Relaxed point defects in Cu2O (Pn-3m)

Each is one defect in a periodic cell, named by the atoms that it adds and removes. Nearby atoms may have rearranged, and its site needn't be the most stable one. Unless it was free, the lattice is the bulk crystal's, which may come from another functional.

Si in place of one O atom (Cu36O17Si, charge -2), relaxed in r2SCAN:
54
Lattice="0 -4.2457 -8.4914 -8.4914 0 4.2457 -4.2457 8.4914 0" pbc="T T T"
O -1.32 -3.444 -7.676
O -3.402 1.109 -7.151
Cu -4.226 -1.978 -6.644
Cu -7.07 4.482 -6.444
Cu -2.285 -0.081 -6.253
Cu -6.267 0.002 -6.333
Cu -4.542 2.273 -6.219
O -1.098 -1.102 -5.263
O -9.664 2.842 -5.272
O -5.782 3.341 -5.304
O -5.206 -1.045 -5.234
Cu -6.438 -2.446 -4.703
Cu -4.42 4.284 -4.406
Cu -2.263 -2.151 -4.285
Cu -8.667 4.095 -4.253
Cu -6.613 2.136 -4.19
Cu -4.25 0.064 -4.121
Cu -10.832 2.109 -4.05
Cu -8.067 -0.865 -3.799
Si -8.189 -3.251 -3.409
O -7.687 5.338 -3.255
O -7.492 0.942 -3.094
O -3.195 1.191 -3.083
Cu -4.291 6.137 -2.336
Cu -2.116 -0.015 -2.177
Cu -6.569 4.326 -2.166
Cu -4.23 -1.977 -2.067
Cu -8.537 2.117 -2.117
Cu -6.299 0.033 -1.96
Cu -4.274 2.243 -2
Cu -11.053 4.19 -2.003
Cu -7.887 -1.989 -1.594
O -5.234 7.31 -1.3
O -9.594 3.268 -1.107
O -5.475 3.312 -1.069
O -5.072 -0.871 -0.851
Cu -6.264 6.295 -0.15
Cu -8.542 0.037 -0.005
Cu -4.221 0.632 0.035
Cu -8.465 4.262 -0.016
Cu -10.578 2.218 0.067
Cu -6.419 2.151 0.093
Cu -2.485 2.324 0.122
Cu -4.26 4.211 0.094
Cu -10.365 6.369 0.085
O -11.588 5.17 0.9
O -7.306 5.298 1.023
O -7.457 0.992 1.135
Cu -5.508 0.224 2.008
Cu -8.489 6.236 2.094
Cu -8.55 2.173 2.168
Cu -10.608 4.209 2.152
Cu -7.772 -0.149 3.177
O -9.583 3.26 3.311

Si in place of one O atom (Cu36O17Si), loosely relaxed in r2SCAN:
54
Lattice="0 -4.2457 -8.4914 -8.4914 0 4.2457 -4.2457 8.4914 0" pbc="T T T"
O -1.146 -3.335 -7.512
O -3.328 1.202 -7.304
Cu -4.302 -2.147 -6.521
Cu -6.897 4.535 -6.362
Cu -6.292 -0.101 -6.345
Cu -2.218 0.069 -6.333
Cu -4.47 2.256 -6.274
O -9.544 2.961 -5.39
O -1.127 -0.979 -5.268
O -5.641 3.324 -5.302
O -5.322 -1.162 -5.189
Cu -6.548 -2.538 -4.711
Cu -8.58 4.216 -4.409
Cu -2.28 -2.075 -4.306
Cu -4.357 4.234 -4.272
Cu -8.494 -0.183 -4.154
Cu -4.289 -0.026 -4.164
Cu -10.705 2.097 -4.237
Cu -6.499 2.099 -4.222
O -7.656 5.352 -3.27
Si -8.046 -3.227 -3.205
O -3.197 1.114 -3.179
O -7.401 0.905 -3.106
Cu -4.261 6.155 -2.264
Cu -2.129 -0.066 -2.247
Cu -8.52 2.071 -2.17
Cu -6.502 4.339 -2.216
Cu -4.24 2.171 -2.076
Cu -4.276 -2.045 -2.045
Cu -6.257 0.012 -1.934
Cu -10.773 4.659 -1.675
Cu -7.986 -1.927 -1.382
O -5.338 7.262 -1.269
O -9.62 3.217 -1.203
O -5.348 3.341 -1.167
O -5.072 -0.903 -0.819
Cu -6.355 2.243 -0.068
Cu -8.486 4.193 -0.095
Cu -6.322 6.218 -0.123
Cu -8.585 0.174 0.005
Cu -10.61 2.15 -0.039
Cu -4.24 4.229 0.079
Cu -4.269 0.49 0.227
Cu -10.339 6.372 0.188
Cu -2.563 2.183 0.266
O -7.373 1.143 1.017
O -11.543 5.16 1.018
O -7.333 5.161 1.001
Cu -6.111 0.007 1.934
Cu -8.57 2.096 2.139
Cu -8.39 6.189 2.098
Cu -10.61 4.105 2.208
O -9.665 3.03 3.342
Cu -8.041 -0.18 3.409

Si in place of one O atom (Cu36O17Si, charge +2), loosely relaxed in r2SCAN:
54
Lattice="0 -4.2457 -8.4914 -8.4914 0 4.2457 -4.2457 8.4914 0" pbc="T T T"
O -3.156 0.994 -7.406
Cu -4.31 -2.101 -6.382
Cu -4.133 2.164 -6.38
Cu -6.212 4.36 -6.402
Cu -2.118 -0.101 -6.339
O -5.469 -1.071 -5.4
O -0.987 -1.14 -5.321
O -5.211 3.232 -5.349
O -9.55 3.192 -5.241
Cu -8.611 0.067 -4.475
Cu -6.89 -1.908 -4.433
Cu -6.308 2.138 -4.359
Cu -4.371 -0.09 -4.292
Cu -4.245 4.345 -4.264
Cu -2.128 -2.102 -4.237
Cu -8.544 4.282 -4.158
Cu -8.337 -3.828 -4.098
Cu -2.05 1.763 -4.076
Cu -10.593 2.138 -4.149
O -7.397 0.986 -3.432
O -3.32 0.858 -3.111
O -7.476 5.383 -3.141
Cu -8.638 -1.881 -2.632
Si -10.966 5.438 -2.49
Cu -6.41 -0.158 -2.329
Cu -4.362 -2.077 -2.115
Cu -8.275 1.854 -2.077
Cu -4.309 2.065 -2.135
Cu -6.398 4.286 -2.123
Cu -4.283 6.556 -2.056
Cu -2.132 0.009 -1.967
Cu -10.398 3.48 -1.889
O -5.32 3.199 -1.1
O -5.314 -0.932 -1.027
O -5.15 7.662 -0.863
O -9.186 2.646 -0.696
Cu -4.099 0.052 -0.053
Cu -10.725 6.49 -0.091
Cu -6.322 2.126 0.036
Cu -2.156 2.171 -0.032
Cu -4.274 4.291 -0.037
Cu -6.308 6.547 0.034
Cu -8.462 -0.058 0.056
Cu -8.348 4.093 0.079
O -7.461 5.45 0.956
O -11.788 5.502 1.037
O -7.393 1.055 1.11
O -3.144 1.129 1.117
Cu -6.414 4.324 2
Cu -10.764 4.373 2.046
Cu -8.545 2.127 2.095
Cu -8.511 6.437 2.102
Cu -6.404 0.058 2.285
O -9.722 3.23 3.016

Si in place of one O atom (Cu36O17Si, charge -1, atomic moments summing to 0.9 μB), relaxed in r2SCAN:
54
Lattice="0 -4.2457 -8.4914 -8.4914 0 4.2457 -4.2457 8.4914 0" pbc="T T T"
O -3.121 1.273 -7.527
Cu -4.233 -2.062 -6.482
Cu -4.185 2.287 -6.397
Cu -2.347 0.142 -6.312
Cu -6.348 4.309 -6.33
Cu -0.561 -2.032 -6.043
O -5.326 -1 -5.451
O -5.311 3.224 -5.259
O -9.331 3.291 -5.337
O -1.525 -0.814 -4.987
Cu -6.487 -2.228 -4.561
Cu -4.128 4.395 -4.391
Cu -8.391 0.024 -4.343
Cu -4.33 0.045 -4.315
Cu -10.437 2.259 -4.29
Cu -6.262 2.063 -4.223
Cu -2.094 1.919 -4.075
Cu -8.394 4.311 -4.123
Cu -2.406 -2.008 -3.927
O -7.217 0.889 -3.211
O -3.306 0.96 -3.083
O -7.584 5.364 -2.845
Si -7.414 -3.132 -2.712
Cu -6.941 -0.844 -2.294
Cu -9.392 5.884 -2.251
Cu -8.251 1.838 -2.06
Cu -4.213 2.175 -2.08
Cu -4.166 6.444 -2.137
Cu -2.108 0.034 -2.027
Cu -6.373 4.307 -2
Cu -10.51 3.74 -1.823
O -5.259 -0.925 -1.168
O -5.211 3.277 -1.037
O -5.174 7.521 -1.036
O -9.275 2.722 -0.83
Cu -4.186 0.048 -0.075
Cu -8.526 -0.012 0.021
Cu -6.266 2.18 -0.001
Cu -2.065 2.19 -0.021
Cu -8.39 4.091 0.02
Cu -4.148 4.394 -0.048
Cu -6.247 6.465 -0.007
Cu -10.496 6.604 0.057
O -7.416 5.383 0.901
O -7.336 1.049 0.972
O -3.122 1.1 1.027
O -11.579 5.432 1.024
Cu -6.36 4.323 1.978
Cu -8.385 6.443 2.037
Cu -6.19 0.072 2.062
Cu -8.408 2.13 2.074
Cu -10.556 4.321 2.062
O -9.514 3.233 3.108
Cu -8.108 0.245 3.828

Si in place of one O atom (Cu36O17Si, charge +1, atomic moments summing to 0.9 μB), loosely relaxed in r2SCAN:
54
Lattice="0 -4.2457 -8.4914 -8.4914 0 4.2457 -4.2457 8.4914 0" pbc="T T T"
O -3.205 0.938 -7.458
Cu -2.146 -0.117 -6.362
Cu -4.226 2.059 -6.396
Cu -4.287 -2.092 -6.33
Cu -6.216 4.297 -6.312
O -5.498 -1.094 -5.372
O -1.014 -1.148 -5.331
O -9.542 3.146 -5.288
O -5.24 3.124 -5.28
Cu -8.658 0.055 -4.454
Cu -6.958 -1.9 -4.417
Cu -2.154 -2.128 -4.26
Cu -10.648 2.065 -4.257
Cu -6.361 2.06 -4.284
Cu -4.26 4.335 -4.293
Cu -4.384 -0.121 -4.249
Cu -8.596 4.274 -4.168
Cu -2.073 1.82 -4.109
Cu -12.276 4.371 -3.807
O -7.475 0.953 -3.336
O -7.516 5.382 -3.156
O -3.259 0.824 -3.112
Cu -8.625 -1.881 -2.64
Si -10.864 5.587 -2.41
Cu -6.403 -0.18 -2.257
Cu -4.287 2.025 -2.154
Cu -6.452 4.255 -2.165
Cu -4.285 -2.018 -2.056
Cu -8.379 1.911 -2.054
Cu -10.615 3.447 -2.12
Cu -4.228 6.606 -2.039
Cu -2.05 0.028 -1.937
O -5.359 3.158 -1.171
O -5.193 -0.83 -0.941
O -9.352 2.833 -0.8
O -5.043 7.731 -0.813
Cu -4.316 4.229 -0.09
Cu -8.488 -0.039 0.019
Cu -6.353 2.117 -0.005
Cu -2.129 2.216 -0.039
Cu -8.366 4.158 0.028
Cu -10.656 6.563 -0.049
Cu -6.212 6.572 0.022
Cu -4.051 0.167 0.078
O -7.387 5.454 0.912
O -11.815 5.546 0.979
O -7.411 1.059 1.093
O -3.026 1.199 1.212
Cu -8.552 2.167 2.048
Cu -6.405 4.302 1.992
Cu -10.79 4.404 1.983
Cu -8.455 6.42 2.067
Cu -6.355 0.025 2.193
O -9.749 3.256 2.953
